Tetragonal Pd10Au2SbAs from first principles

This crystal was derived from Pd5AuAs (P4/mmm; itself a constructed crystal) by replacing 50% of the As by Sb in an ordered pattern.

The geometry is from r2SCAN (VASP, 450 eV cutoff) under symmetry constraints. Single-point runs followed with the hybrid HSE06 (VASP). Values from PBEsol (VASP) and the machine-learned potential SevenNet-l3i5 follow a separate relaxation.

Computing times, on virtual CPUs of a shared Intel Xeon server
Method | k-points | One run
r2SCAN (VASP) | 6×6×6 | not given
r2SCAN (GPAW) | 6×6×6 | 15 min on 8 CPUs
PBEsol (VASP) | 6×6×6 | not given
SCAN (VASP) | 6×6×6 | not given
rMS-RPBEl (VASP) | 6×6×6 | not given
HSE06 (VASP) | 6×6×6 | not given
SevenNet-l3i5 | n/a | under 1 s on 1 CPU
One run is the wall time to compute the 14-atom cell from scratch, at fixed geometry with those k-points, plus any analysis of its bands, orbitals and charges, which differs between methods. HSE06 (VASP) takes its exact exchange from every second k-point along each axis.

HSE06 tends to make a metal's bands too wide and its moments too large, so a GGA is often nearer to measurement. The density of states is a broadened average over interpolated bands, and can be 20% or more from the value at the Fermi level itself.

data_Pd10Au2SbAs
_symmetry_space_group_name_H-M 'I4/mmm'
_symmetry_Int_Tables_number 139
_cell_length_a 5.734
_cell_length_b 5.734
_cell_length_c 14.116
_cell_angle_alpha 90
_cell_angle_beta 90
_cell_angle_gamma 90
loop_
_atom_site_label
_atom_site_fract_x
_atom_site_fract_y
_atom_site_fract_z
Sb1 0 0 0
As1 0 0 0.5
Pd1 0 0 0.2448
Pd2 0.2569 0.2569 0.1095
Au1 0 0.5 0.25

Formation energy (eV/atom): r2SCAN gives −0.256, PBEsol gives −0.230, SevenNet-l3i5 gives −0.225
Volume per atom (Å³): r2SCAN gives 16.58, PBEsol gives 16.13, SevenNet-l3i5 gives 17.13
Bulk modulus (GPa): SevenNet-l3i5 gives 136
Density of states within 0.4 eV of E_F (states/eV per atom): r2SCAN gives 0.49, HSE06 gives 0.32, PBEsol gives 0.54

It has no band gap in r2SCAN, and the states at the Fermi level are mainly Pd d. It has none in HSE06 either.

At 0 K, SevenNet-l3i5 finds no imaginary vibration in a supercell of 56 atoms. Its r2SCAN energy of mixing from Pd5AuAs and Pd5AuSb in the P4/mmm structure is +8 meV/atom.